Relaxed point defects in In4GeS4 (Pa-3)

Each is one defect in a periodic cell, named by the atoms that it adds and removes. Nearby atoms may have rearranged, and its site needn't be the most stable one. Unless it was free, the lattice is the bulk crystal's, which may come from another functional.

One In vacancy (Ge8In31S32, net moment 1 μB), relaxed in r2SCAN:
71
Lattice="12.3044 0 0 0 12.3044 0 12.3044 12.3044 12.3044" pbc="T T T"
In 11.583 2.833 0.416
In 6.83 8.979 0.436
In 9.003 5.785 0.642
In 9.515 11.889 0.757
S 9.191 2.119 0.892
S 11.464 5.32 0.858
S 9.225 8.298 0.978
S 7.067 11.41 0.986
Ge 4.824 7.434 1.201
Ge 13.511 13.536 1.286
S 5.156 3.061 2.098
S 13.207 9.167 2.082
In 14.99 2.868 2.7
In 5.758 5.457 2.687
In 3.35 8.953 2.77
In 12.708 11.534 2.831
S 14.372 5.309 2.913
S 8.27 5.232 3.02
S 4.011 11.431 3.16
S 10.192 11.387 3.157
In 11.841 5.491 3.347
In 8.847 15.08 3.328
In 9.531 8.926 3.447
In 6.55 11.579 3.41
S 11.316 15.359 3.919
S 7.061 9.201 4.079
Ge 7.382 13.567 4.91
Ge 11.04 7.413 4.986
S 5.314 5.244 5.136
In 15.206 5.797 5.255
S 15.398 8.267 5.257
S 13.231 11.297 5.278
S 15.206 14.564 5.327
In 15.629 11.804 5.575
In 17.741 15.138 5.747
In 13.006 8.867 5.972
In 11.551 15.507 6.434
In 6.87 9.488 6.602
Ge 14.072 16.238 6.7
In 8.877 12.712 6.919
S 9.229 10.212 7.131
S 11.32 13.139 7.103
S 9.328 16.405 7.107
In 9.597 18.971 7.065
S 7.103 19.372 7.075
Ge 17.232 11.031 7.508
S 17.622 15.401 8.266
S 13.259 9.14 8.465
In 15.676 9.504 8.972
In 18.083 13.019 8.994
In 15.173 15.578 8.978
S 14.391 13.164 9.246
S 16.478 19.403 9.176
S 20.583 13.264 9.311
In 19.037 19.283 9.537
S 9.989 19.4 9.452
In 11.851 13.025 9.554
In 21.266 15.733 9.553
In 21.82 21.816 9.606
S 11.417 15.429 10.195
S 19.325 21.695 10.244
S 13.194 19.517 10.868
Ge 19.712 17.242 11.039
Ge 23.333 23.362 11.083
S 15.304 16.409 11.334
S 17.489 13.286 11.395
S 15.424 22.491 11.447
In 15.563 18.979 11.473
In 15.073 12.688 11.633
In 13.001 21.796 11.848
In 17.713 15.725 11.874
